Relaxed structures from a DFT study of a Si dangling bond (backed by two Si and one Ge, a model of the Pb1 centre) near the interface of SiO2 on Si0.75Ge0.25(001) strained to Si

They can include metastable forms and reference structures, such as a clean host or a free molecule. Learned potentials proposed many of the starting structures, and made any amorphous part.

A reaction's end (ClGe20H6O69Si113, net moment 1 μB), relaxed in r2SCAN:
209
Lattice="10.8886 0 0 0 10.8886 0 0.5327 0.1803 30.2467" pbc="T T T"
O 2.805 8.225 0.128
O 8.319 2.733 0.238
Si 1.65 7.126 0.574
Si 3.93 9.346 0.601
Si 1.284 1.324 0.715
Si 4.424 4.113 0.662
Si 7.454 7.406 0.738
Si 9.149 9.125 0.732
Si 7.254 1.584 0.766
Si 9.434 3.807 0.816
Si 2.812 5.436 1.82
Si 8.317 5.553 1.947
Si 5.577 8.232 1.912
Si 2.83 0.069 1.952
Si 0.097 8.226 1.954
Si 5.694 2.778 2.074
Si 8.301 10.87 2.084
Si 0.041 2.649 2.168
Si 4.199 6.805 3.229
Si 4.21 1.422 3.321
Si 1.497 4.107 3.301
Si 1.468 9.585 3.322
Si 7.004 4.183 3.389
Si 9.694 6.832 3.357
Si 6.845 9.577 3.384
Si 9.613 1.309 3.504
Si 2.866 8.2 4.625
Si 2.867 2.789 4.689
Ge 0.133 5.441 4.741
Ge 5.526 5.479 4.719
Si 8.287 8.214 4.685
Ge 5.503 0.042 4.773
Si 8.309 2.785 4.764
Ge 0.123 10.851 4.821
Ge 1.51 1.429 6.131
Ge 6.92 1.441 6.15
Si 4.18 4.112 6.129
Ge 1.527 6.87 6.1
Ge 6.933 6.871 6.122
Si 4.143 9.525 6.117
Si 9.655 4.09 6.158
Si 9.598 9.509 6.161
Si 5.534 2.788 7.518
Si 11.002 2.757 7.536
Si 2.855 5.481 7.509
Si 8.29 5.458 7.493
Si 5.529 8.222 7.503
Si 10.991 8.185 7.499
Si 2.833 10.902 7.504
Si 8.279 10.918 7.516
Si 4.171 1.413 8.84
Si 9.638 6.823 8.846
Si 9.619 1.401 8.888
Si 1.497 4.11 8.862
Si 6.932 4.113 8.867
Si 4.185 6.862 8.881
Si 1.458 9.548 8.855
Si 6.899 9.569 8.862
Si 2.859 2.773 10.228
Ge 10.986 5.442 10.243
Si 2.826 8.234 10.242
Si 8.28 8.195 10.178
Ge 5.51 10.944 10.24
Si 8.276 2.775 10.262
Ge 5.551 5.466 10.254
Ge 10.972 10.889 10.262
Ge 1.504 1.413 11.634
Ge 1.484 6.84 11.649
Ge 6.957 6.866 11.645
Si 9.57 9.505 11.611
Si 4.137 9.607 11.644
Ge 6.873 1.444 11.68
Si 4.19 4.098 11.65
Si 9.632 4.097 11.665
Si 5.537 8.271 12.938
Si 11.005 2.746 13.01
Si 2.882 5.464 13.021
Si 8.309 5.469 13.046
Si 10.907 8.157 12.989
Si 8.209 10.85 12.965
Si 5.497 2.809 13.119
Si 2.825 10.952 13.088
Si 9.594 1.315 14.238
Si 4.25 6.921 14.302
Si 1.381 9.511 14.29
Si 1.514 4.088 14.357
Si 6.943 4.165 14.433
Si 6.843 9.553 14.389
Si 4.141 1.453 14.526
Si 9.605 6.838 14.459
Si 8.313 2.683 15.641
Si 2.795 8.212 15.605
Si 10.849 10.781 15.621
Ge 11.04 5.438 15.763
Ge 5.74 5.761 15.766
Si 8.204 8.227 15.777
Si 2.97 3.015 15.9
Ge 5.529 10.934 15.858
O 0.952 0.87 16.474
Si 9.984 3.662 16.905
Si 4.175 4.653 17.013
Si 1.778 6.65 16.997
Si 7.23 1.197 17.091
Si 3.922 9.627 17.062
Si 9.325 9.77 17.071
O 2.248 2.692 17.385
Si 0.732 2.096 17.517
O 3.019 5.71 17.537
Ge 6.867 7.176 17.462
O 8.306 10.954 17.605
H 2.983 10.554 17.751
O 1.04 7.409 18.237
O 4.98 4.068 18.309
O 6.698 2.029 18.39
O 9.858 9.017 18.436
Si 5.268 8.544 18.594
O 0.35 1.435 18.94
O 9.563 6.411 19.046
Si 6.266 3.438 19.056
O 7.555 4.446 19.082
Si 10.576 7.7 19.062
Cl 1.12 4.571 19.339
Si 7.987 6.015 19.299
O 5.895 9.799 19.472
O 4.646 7.502 19.713
H 10.988 4.698 20.103
Si 10.907 1.169 20.485
O 5.787 3.153 20.56
O 11.014 8.019 20.586
O 9.297 1.046 20.747
O 7.789 6.304 20.905
O 0.676 10.63 20.9
O 4.694 0.784 21.033
Si 5.595 10.337 20.977
O 3.238 2.915 21.312
Si 4.487 7.598 21.329
O 0.615 2.374 21.366
Si 4.732 2.341 21.473
Si 10.925 9.3 21.568
O 7.014 10.715 21.641
O 3.008 7.046 21.709
O 4.775 9.151 21.742
O 9.35 9.562 21.863
Si 8.578 10.985 21.863
Si 1.836 3.124 22.108
O 5.561 6.689 22.115
O 1.512 4.735 22.154
Si 7.052 6.131 22.349
Si 2.397 5.954 22.746
O 7.025 4.58 22.837
O 0.819 9.019 22.942
O 5.288 2.538 22.985
O 8.789 0.805 23.291
O 3.662 5.223 23.433
O 7.75 6.994 23.538
O 1.896 2.459 23.574
Si 6.296 3.501 23.812
O 1.539 6.7 23.887
Si 0.722 8.049 24.226
H 2.314 2.962 24.28
O 10.083 7.66 24.496
O 7.346 2.562 24.593
Si 8.157 1.172 24.719
Si 8.602 7.217 24.901
O 5.479 4.302 24.962
Si 4.066 5.073 24.977
O 7.189 10.832 25.184
O 1.331 8.776 25.514
O 2.866 4.176 25.612
O 4.172 6.53 25.641
O 9.393 1.414 25.733
O 8.671 5.812 25.723
O 7.994 8.392 25.852
O 5.469 8.839 25.998
Si 6.916 9.567 26.166
H 2.916 10.641 26.151
O 0.787 2.732 26.411
Si 4.581 7.673 26.709
Si 2.179 9.493 26.686
Si 10.183 2.251 26.863
Si 2.071 3.584 26.891
O 9.346 3.611 27.175
Si 8.959 5.19 27.192
O 3.241 8.39 27.27
O 3.118 2.616 27.648
O 5.258 4.205 27.688
O 6.97 10.19 27.671
O 1.661 4.826 27.827
O 1.147 10.013 27.822
O 10.189 6.036 27.862
O 5.427 6.889 27.86
O 5.416 1.485 27.952
O 10.367 1.225 28.109
O 7.61 5.36 28.062
Si 4.589 2.837 28.277
Si 6.036 5.472 28.372
Si 6.172 0.256 28.711
Si 0.573 5.567 28.762
Si 11.038 10.808 28.814
O 9.927 9.776 29.4
O 1.346 6.785 29.493
H 7.713 7.352 29.548
O 5.088 10.23 29.501
O 7.22 0.951 29.715
O 10.894 4.493 29.819
O 4.465 3.105 29.87
H 2.337 2.449 29.971
O 5.809 5.362 29.979
O 0.941 0.389 30.137

A reaction's end (ClGe20H6O69Si113, net moment 1 μB), relaxed in r2SCAN:
209
Lattice="10.8886 0 0 0 10.8886 0 0.5327 0.1803 30.2467" pbc="T T T"
O 2.809 8.225 0.128
O 8.325 2.736 0.233
Si 4.413 4.127 0.645
Si 1.649 7.131 0.569
Si 3.935 9.346 0.599
Si 1.287 1.322 0.702
Si 7.455 7.41 0.736
Si 9.15 9.131 0.727
Si 7.255 1.59 0.756
Si 9.438 3.811 0.813
Si 2.806 5.439 1.82
Si 2.833 0.071 1.946
Si 8.32 5.556 1.944
Si 5.579 8.233 1.915
Si 0.098 8.231 1.951
Si 5.693 2.791 2.057
Si 8.298 10.875 2.079
Si 0.044 2.646 2.16
Si 4.199 6.805 3.229
Si 4.214 1.429 3.311
Si 1.496 4.105 3.3
Si 1.472 9.588 3.318
Si 7.004 4.186 3.383
Si 9.697 6.836 3.355
Si 6.848 9.58 3.383
Si 9.613 1.311 3.499
Si 2.868 8.203 4.625
Si 2.871 2.791 4.688
Ge 0.134 5.442 4.74
Ge 5.528 5.48 4.718
Si 8.291 8.217 4.686
Ge 5.506 0.048 4.769
Si 8.311 2.788 4.759
Ge 0.125 10.853 4.817
Ge 1.515 1.428 6.129
Ge 6.925 1.445 6.148
Si 4.184 4.113 6.129
Ge 1.53 6.871 6.1
Ge 6.935 6.873 6.121
Si 4.147 9.529 6.116
Si 9.656 4.091 6.159
Si 9.604 9.512 6.162
Si 5.541 2.791 7.52
Si 11.007 2.756 7.533
Si 2.859 5.483 7.509
Si 8.291 5.462 7.496
Si 5.532 8.225 7.503
Si 10.997 8.187 7.502
Si 2.837 10.902 7.508
Si 8.285 10.921 7.516
Si 4.178 1.415 8.839
Si 9.641 6.826 8.848
Si 9.629 1.401 8.89
Si 1.5 4.109 8.86
Si 6.935 4.117 8.875
Si 4.188 6.865 8.884
Si 1.466 9.544 8.864
Si 6.905 9.572 8.861
Si 2.868 2.776 10.226
Ge 10.99 5.441 10.241
Si 8.283 8.2 10.18
Ge 5.513 10.943 10.239
Si 8.291 2.78 10.263
Ge 5.552 5.472 10.262
Si 2.832 8.228 10.257
Ge 10.979 10.887 10.271
Ge 1.52 1.412 11.633
Si 9.578 9.498 11.622
Ge 6.884 1.448 11.669
Si 4.187 4.104 11.659
Si 9.642 4.105 11.674
Ge 1.488 6.822 11.661
Ge 6.958 6.877 11.65
Si 4.149 9.605 11.653
Si 11.034 2.758 13.006
Si 8.312 5.483 13.049
Si 10.908 8.133 13.001
Si 5.546 8.275 12.962
Si 8.207 10.852 12.962
Si 5.516 2.813 13.103
Si 2.878 5.453 13.055
Si 2.836 10.95 13.092
Si 9.617 1.325 14.206
Si 4.247 6.926 14.323
Si 1.39 9.492 14.281
Si 1.529 4.063 14.408
Si 6.942 4.188 14.433
Si 6.863 9.562 14.411
Si 4.179 1.455 14.508
Si 9.592 6.834 14.494
Si 8.302 2.662 15.557
Si 2.801 8.228 15.633
Si 10.853 10.78 15.581
Ge 11.049 5.433 15.779
Ge 5.727 5.763 15.792
Si 8.219 8.251 15.822
Si 3.036 2.981 15.921
Ge 5.557 10.959 15.869
O 1.004 0.892 16.347
Si 1.777 6.665 17.022
Si 7.266 1.246 17.09
Si 4.16 4.66 17.052
Si 3.916 9.675 17.063
Si 9.36 9.815 17.095
O 2.429 2.52 17.422
Si 10.431 3.84 17.419
Si 0.896 1.973 17.54
Ge 6.829 7.213 17.464
O 8.338 0.116 17.609
O 2.996 5.705 17.564
H 2.97 10.604 17.735
H 9.038 3.714 17.871
O 1.028 7.39 18.274
O 6.745 2.111 18.367
O 4.95 4.082 18.356
O 9.936 9.106 18.461
Si 5.24 8.579 18.594
O 0.476 1.203 18.895
O 9.468 6.543 18.997
Si 6.255 3.475 19.084
O 7.484 4.541 19.149
Si 10.569 7.74 19.087
Cl 0.548 4.458 19.178
Si 7.932 6.104 19.335
O 5.898 9.817 19.467
O 4.625 7.536 19.714
Si 10.979 1.09 20.456
O 5.814 3.118 20.578
O 10.991 8.011 20.623
O 9.364 0.99 20.697
O 7.784 6.398 20.943
Si 5.63 10.337 20.985
O 0.739 10.585 20.976
O 4.709 0.765 21.067
O 0.669 2.341 21.264
O 3.261 2.898 21.278
Si 4.486 7.613 21.334
Si 4.744 2.327 21.486
Si 10.946 9.275 21.631
O 7.061 10.721 21.609
O 2.993 7.119 21.724
O 4.841 9.144 21.766
O 1.555 4.779 21.903
O 9.383 9.579 21.948
Si 8.618 11.003 21.854
Si 1.833 3.165 22.003
O 5.517 6.642 22.101
Si 7.026 6.141 22.364
Si 2.367 5.951 22.661
O 7.034 4.581 22.823
O 5.282 2.544 23
O 0.839 8.974 23
O 8.776 0.901 23.249
O 3.601 5.197 23.385
O 1.807 2.609 23.515
O 7.661 7.004 23.585
Si 6.291 3.521 23.812
O 1.456 6.592 23.827
H 2.241 3.114 24.209
Si 0.691 7.952 24.236
O 10.038 7.605 24.464
O 7.324 2.587 24.625
Si 8.158 1.205 24.7
O 5.463 4.359 24.927
Si 4.036 5.105 24.928
Si 8.562 7.205 24.917
O 7.219 10.836 25.153
O 2.86 4.207 25.603
O 4.141 6.576 25.57
O 1.295 8.593 25.573
O 9.402 1.431 25.708
O 8.629 5.803 25.743
O 8.006 8.401 25.874
O 5.481 8.855 25.959
H 2.816 10.57 26.021
Si 6.927 9.583 26.147
O 0.789 2.747 26.398
Si 4.591 7.684 26.661
Si 2.148 9.432 26.659
Si 10.19 2.254 26.848
Si 2.074 3.597 26.876
O 9.347 3.605 27.182
Si 8.953 5.182 27.204
O 3.273 8.407 27.267
O 3.119 2.624 27.627
O 5.273 4.194 27.669
O 6.967 10.208 27.65
O 1.667 4.83 27.827
O 5.445 6.875 27.788
O 1.144 9.991 27.802
O 5.404 1.481 27.95
O 10.19 6.033 27.856
O 10.377 1.214 28.084
O 7.618 5.345 28.098
Si 4.586 2.84 28.264
Si 6.035 5.471 28.351
Si 6.173 0.26 28.704
Si 0.575 5.572 28.757
Si 11.046 10.8 28.795
O 9.931 9.779 29.396
O 1.346 6.793 29.488
H 7.709 7.358 29.546
O 5.104 10.224 29.502
O 7.224 0.96 29.703
O 10.899 4.501 29.82
O 4.458 3.117 29.856
H 2.341 2.456 29.967
O 5.769 5.392 29.955
O 0.96 0.386 30.11

A reaction's end (ClGe20H6O69Si113, net moment 1 μB), relaxed in r2SCAN:
209
Lattice="10.8886 0 0 0 10.8886 0 0.5327 0.1803 30.2467" pbc="T T T"
O 2.802 8.226 0.129
O 8.314 2.734 0.236
Si 1.647 7.128 0.575
Si 3.928 9.346 0.603
Si 1.287 1.321 0.713
Si 4.423 4.115 0.66
Si 7.452 7.407 0.739
Si 9.148 9.127 0.735
Si 7.251 1.585 0.768
Si 9.429 3.808 0.817
Si 2.808 5.435 1.818
Si 8.313 5.553 1.949
Si 5.574 8.232 1.913
Si 2.83 0.07 1.954
Si 0.095 8.227 1.956
Si 5.691 2.78 2.075
Si 8.297 10.871 2.086
Si 10.924 2.644 2.163
Si 4.195 6.804 3.229
Si 4.207 1.424 3.323
Si 1.492 4.104 3.297
Si 1.466 9.587 3.323
Si 7 4.185 3.391
Si 9.691 6.833 3.359
Si 6.841 9.577 3.385
Si 9.608 1.31 3.505
Si 2.861 8.2 4.625
Si 2.862 2.79 4.69
Ge 0.129 5.439 4.74
Ge 5.52 5.479 4.72
Si 8.283 8.214 4.687
Ge 5.5 0.042 4.774
Si 8.305 2.785 4.764
Ge 0.118 10.852 4.821
Ge 1.505 1.43 6.131
Si 4.174 4.113 6.129
Ge 1.522 6.869 6.1
Ge 6.926 6.872 6.122
Si 4.138 9.525 6.117
Ge 6.915 1.442 6.151
Si 9.65 4.09 6.158
Si 9.593 9.511 6.162
Si 5.528 2.788 7.518
Si 10.996 2.757 7.536
Si 2.85 5.481 7.51
Si 8.284 5.458 7.492
Si 5.523 8.222 7.504
Si 10.986 8.185 7.499
Si 2.827 10.902 7.504
Si 8.274 10.919 7.517
Si 4.165 1.413 8.839
Si 9.63 6.823 8.843
Si 9.613 1.402 8.89
Si 1.49 4.111 8.862
Si 6.925 4.114 8.868
Si 4.179 6.863 8.883
Si 1.453 9.548 8.856
Si 6.893 9.57 8.861
Si 2.852 2.773 10.226
Ge 10.977 5.443 10.24
Si 2.82 8.235 10.246
Si 8.272 8.194 10.176
Ge 5.502 10.943 10.238
Si 8.27 2.777 10.263
Ge 5.545 5.467 10.255
Ge 10.965 10.889 10.264
Ge 1.497 1.414 11.634
Si 4.18 4.098 11.649
Ge 1.474 6.839 11.648
Ge 6.949 6.869 11.647
Si 9.562 9.501 11.609
Si 4.132 9.608 11.648
Ge 6.864 1.444 11.678
Si 9.624 4.103 11.665
Si 5.531 8.271 12.945
Si 11.001 2.754 13.006
Si 2.871 5.464 13.019
Si 8.302 5.474 13.049
Si 10.897 8.153 12.99
Si 8.199 10.847 12.959
Si 5.487 2.808 13.116
Si 2.817 10.954 13.09
Si 9.585 1.319 14.218
Si 4.233 6.922 14.301
Si 1.373 9.507 14.286
Si 1.508 4.091 14.362
Si 6.928 4.17 14.427
Si 6.841 9.553 14.395
Si 4.131 1.458 14.529
Si 9.598 6.84 14.471
Si 8.297 2.677 15.619
Si 2.775 8.205 15.612
Si 10.838 10.788 15.599
Ge 11.033 5.433 15.774
Ge 5.712 5.753 15.763
Si 8.2 8.23 15.795
Si 2.963 3.019 15.91
Ge 5.515 10.932 15.858
O 0.949 0.87 16.452
Si 9.967 3.641 16.884
Si 4.157 4.655 17.037
Si 1.768 6.643 17.021
Si 7.217 1.202 17.078
Si 3.898 9.633 17.062
Si 9.327 9.792 17.069
O 2.238 2.688 17.388
Ge 6.83 7.176 17.445
Si 0.728 2.083 17.509
O 3.015 5.721 17.565
O 8.299 10.97 17.597
H 2.96 10.566 17.743
O 1.034 7.422 18.248
O 4.974 4.075 18.328
O 6.693 2.041 18.377
O 9.908 9.096 18.442
Si 5.253 8.552 18.584
O 0.365 1.406 18.929
Si 6.276 3.449 19.048
O 9.487 6.524 18.982
O 7.558 4.462 19.06
Si 10.564 7.739 19.054
Cl 0.715 4.572 19.317
Si 7.959 6.038 19.281
O 5.904 9.797 19.461
O 4.649 7.511 19.719
Si 10.936 1.158 20.477
O 5.827 3.155 20.563
H 1.042 4.883 20.561
O 11 8.014 20.59
O 9.329 1.055 20.757
O 7.774 6.312 20.894
O 0.696 10.616 20.901
O 4.722 0.783 21.029
Si 5.623 10.338 20.967
O 3.283 2.911 21.316
Si 4.51 7.609 21.333
O 0.68 2.339 21.367
Si 4.78 2.337 21.472
Si 10.935 9.295 21.572
O 7.042 10.723 21.623
O 3.021 7.077 21.723
O 4.814 9.156 21.75
O 9.368 9.575 21.889
Si 8.6 10.999 21.867
O 1.568 4.749 22.032
Si 1.882 3.106 22.098
O 5.556 6.676 22.127
Si 7.058 6.13 22.344
Si 2.412 5.969 22.73
O 7.043 4.582 22.841
O 0.834 9.002 22.942
O 5.32 2.531 22.988
O 8.786 0.83 23.293
O 3.636 5.199 23.434
O 7.753 6.998 23.532
O 1.902 2.545 23.598
Si 6.315 3.507 23.819
O 1.494 6.654 23.855
Si 0.718 8.028 24.22
H 2.338 3.053 24.293
O 10.078 7.665 24.504
O 7.356 2.576 24.622
Si 8.163 1.181 24.728
Si 8.597 7.217 24.9
O 5.482 4.317 24.953
Si 4.068 5.08 24.979
O 7.196 10.838 25.188
O 1.359 8.725 25.507
O 2.875 4.186 25.628
O 4.168 6.548 25.617
O 9.406 1.411 25.736
O 8.665 5.811 25.721
O 7.988 8.39 25.852
O 5.467 8.848 25.994
H 2.902 10.628 26.135
Si 6.918 9.571 26.167
O 0.793 2.738 26.416
Si 4.585 7.677 26.702
Si 2.177 9.476 26.68
Si 10.19 2.251 26.866
Si 2.077 3.584 26.903
O 9.348 3.61 27.173
Si 8.961 5.189 27.189
O 3.249 8.39 27.278
O 3.124 2.61 27.648
O 5.265 4.199 27.682
O 6.972 10.187 27.673
O 1.67 4.824 27.842
O 5.434 6.881 27.84
O 1.129 9.997 27.8
O 5.42 1.48 27.949
O 10.196 6.034 27.851
O 10.375 1.226 28.112
O 7.616 5.358 28.064
Si 4.595 2.833 28.277
Si 6.04 5.468 28.368
Si 6.173 0.253 28.713
Si 0.572 5.57 28.765
Si 11.043 10.802 28.808
O 9.929 9.78 29.403
O 1.341 6.791 29.494
H 7.712 7.354 29.548
O 5.087 10.228 29.501
O 7.219 0.95 29.717
O 10.884 4.499 29.818
O 4.471 3.104 29.868
H 2.339 2.458 29.979
O 5.804 5.365 29.972
O 0.97 0.378 30.117

A reaction's end (ClGe20H6O69Si113, net moment 1 μB), relaxed in r2SCAN:
209
Lattice="10.8886 0 0 0 10.8886 0 0.5327 0.1803 30.2467" pbc="T T T"
O 2.809 8.201 0.123
O 8.319 2.715 0.22
Si 4.382 4.115 0.621
Si 1.65 7.107 0.564
Si 3.93 9.326 0.597
Si 1.273 1.283 0.674
Si 7.242 1.571 0.732
Si 7.447 7.386 0.73
Si 9.136 9.109 0.714
Si 9.433 3.787 0.804
Si 2.8 5.423 1.823
Si 2.82 0.046 1.937
Si 8.313 5.531 1.936
Si 0.089 8.209 1.934
Si 5.575 8.211 1.91
Si 5.672 2.77 2.025
Si 0.044 2.618 2.141
Si 8.287 10.856 2.062
Si 4.2 6.783 3.227
Si 4.208 1.406 3.296
Si 1.493 4.077 3.291
Si 9.695 6.811 3.343
Si 1.465 9.56 3.31
Si 6.992 4.155 3.364
Si 6.848 9.557 3.376
Si 9.611 1.285 3.483
Si 2.868 8.18 4.62
Si 2.872 2.766 4.68
Si 8.309 2.762 4.744
Ge 0.134 5.418 4.73
Ge 5.53 5.454 4.711
Si 8.294 8.194 4.677
Ge 0.121 10.829 4.807
Ge 5.506 10.916 4.758
Ge 1.517 1.401 6.119
Ge 6.93 1.416 6.141
Si 4.19 4.085 6.124
Si 9.659 4.064 6.146
Ge 1.536 6.841 6.096
Ge 6.944 6.845 6.112
Si 4.153 9.505 6.108
Si 9.609 9.483 6.157
Si 11.013 2.733 7.525
Si 5.549 2.763 7.515
Si 8.303 5.435 7.488
Si 2.87 5.454 7.508
Si 5.544 8.2 7.495
Si 11.005 8.161 7.497
Si 2.845 10.879 7.498
Si 8.293 10.893 7.512
Si 4.187 1.386 8.837
Si 9.655 6.795 8.846
Si 9.638 1.376 8.884
Si 1.514 4.077 8.861
Si 6.95 4.088 8.867
Si 4.207 6.837 8.877
Si 1.48 9.52 8.855
Si 6.918 9.54 8.86
Si 2.884 2.745 10.235
Ge 11.008 5.413 10.241
Si 2.853 8.207 10.244
Si 8.3 8.168 10.183
Ge 5.527 10.916 10.235
Si 8.301 2.751 10.263
Ge 5.575 5.444 10.258
Ge 10.999 10.869 10.262
Ge 1.539 1.379 11.648
Ge 1.517 6.803 11.646
Si 9.602 9.48 11.608
Ge 6.888 1.421 11.673
Si 4.217 4.075 11.659
Si 9.664 4.068 11.672
Ge 6.985 6.834 11.66
Si 4.171 9.574 11.651
Si 8.228 10.826 12.947
Si 11.047 2.725 13.021
Si 2.912 5.437 13.039
Si 10.947 8.125 12.979
Si 5.564 8.237 12.958
Si 5.53 2.789 13.129
Si 8.345 5.436 13.061
Si 2.868 10.915 13.105
Si 9.617 1.286 14.212
Si 4.279 6.888 14.334
Si 1.434 9.448 14.296
Si 1.562 4.056 14.392
Si 6.891 9.524 14.387
Si 4.18 1.432 14.542
Si 6.981 4.135 14.457
Si 9.66 6.81 14.458
Si 10.908 10.769 15.567
Si 8.381 2.659 15.655
Si 2.825 8.164 15.666
Ge 11.1 5.436 15.792
Ge 5.78 5.736 15.799
Si 8.282 8.215 15.767
Ge 5.596 10.921 15.852
Si 3.016 2.981 15.95
O 1.032 0.947 16.293
Si 10.033 3.671 16.933
Si 3.985 9.62 17.048
Si 7.319 1.15 17.097
Si 4.24 4.601 17.068
Si 1.848 6.58 17.096
Si 9.435 9.746 17.06
Si 0.759 2.06 17.446
O 2.267 2.681 17.441
Ge 6.964 7.159 17.463
O 3.061 5.613 17.63
O 8.387 10.898 17.609
H 3.056 10.545 17.757
O 5.09 4.011 18.331
O 6.814 1.988 18.402
O 1.141 7.225 18.414
O 10.009 8.955 18.383
Si 5.375 8.571 18.554
O 11.179 1.229 18.753
O 7.679 4.429 19.041
Si 6.405 3.41 19.052
Si 10.66 7.67 19.137
O 9.638 6.398 19.162
Si 8.059 5.996 19.332
O 5.996 9.856 19.395
O 4.755 7.562 19.699
Si 10.95 1.246 20.348
O 5.981 3.144 20.575
O 11.059 8.126 20.636
O 9.367 1.225 20.739
O 4.686 0.854 20.868
O 0.779 2.586 20.872
O 7.737 6.277 20.912
Si 5.657 10.454 20.868
O 0.712 10.766 20.94
O 3.374 3.09 21.062
Si 4.563 7.731 21.302
Si 4.793 2.393 21.364
O 7.042 10.934 21.527
Si 10.926 9.434 21.578
Si 1.923 3.317 21.734
O 1.617 4.944 21.685
O 3.05 7.277 21.661
O 4.883 9.278 21.686
Si 8.602 0.264 21.813
O 9.339 9.71 21.782
O 5.551 6.792 22.146
H 10.804 4.819 22.445
Si 7.011 6.147 22.366
Si 2.39 6.099 22.544
O 5.199 2.518 22.927
O 6.844 4.615 22.857
O 0.744 9.165 22.995
Cl 9.794 4.37 23.117
O 1.83 2.687 23.211
O 8.758 0.908 23.276
O 3.552 5.298 23.327
O 7.723 6.998 23.549
O 1.391 6.72 23.64
Si 6.157 3.497 23.8
H 2.13 3.168 23.989
Si 0.669 8.066 24.173
O 10.045 7.693 24.507
O 7.221 2.581 24.593
Si 8.076 1.212 24.698
O 5.282 4.266 24.925
Si 3.917 5.113 24.884
Si 8.571 7.229 24.909
O 7.131 10.839 25.12
O 2.684 4.238 25.484
O 1.377 8.641 25.487
O 4.066 6.553 25.582
O 9.285 1.442 25.745
O 8.623 5.847 25.764
O 7.96 8.418 25.839
O 5.428 8.831 25.93
Si 6.865 9.58 26.116
H 2.846 10.613 26.087
O 0.735 2.695 26.357
Si 4.546 7.669 26.655
Si 2.15 9.453 26.651
Si 2.004 3.587 26.802
Si 10.132 2.25 26.85
O 9.339 3.63 27.19
Si 8.94 5.207 27.215
O 3.243 8.406 27.278
O 3.111 2.656 27.518
O 5.276 4.192 27.648
O 6.91 10.205 27.618
O 1.608 4.802 27.78
O 5.419 6.87 27.773
O 1.085 9.977 27.756
O 5.357 1.478 27.947
O 10.167 6.053 27.887
O 10.338 1.209 28.085
O 7.601 5.357 28.101
Si 4.551 2.852 28.222
Si 6.016 5.471 28.342
Si 6.14 0.257 28.687
Si 0.563 5.555 28.751
Si 11.008 10.782 28.774
O 9.9 9.757 29.379
O 1.369 6.755 29.475
H 7.696 7.341 29.541
O 5.088 10.217 29.502
O 7.211 0.953 29.67
O 4.388 3.14 29.811
O 10.898 4.48 29.815
H 2.321 2.398 29.918
O 5.741 5.388 29.943
O 0.94 0.345 30.089
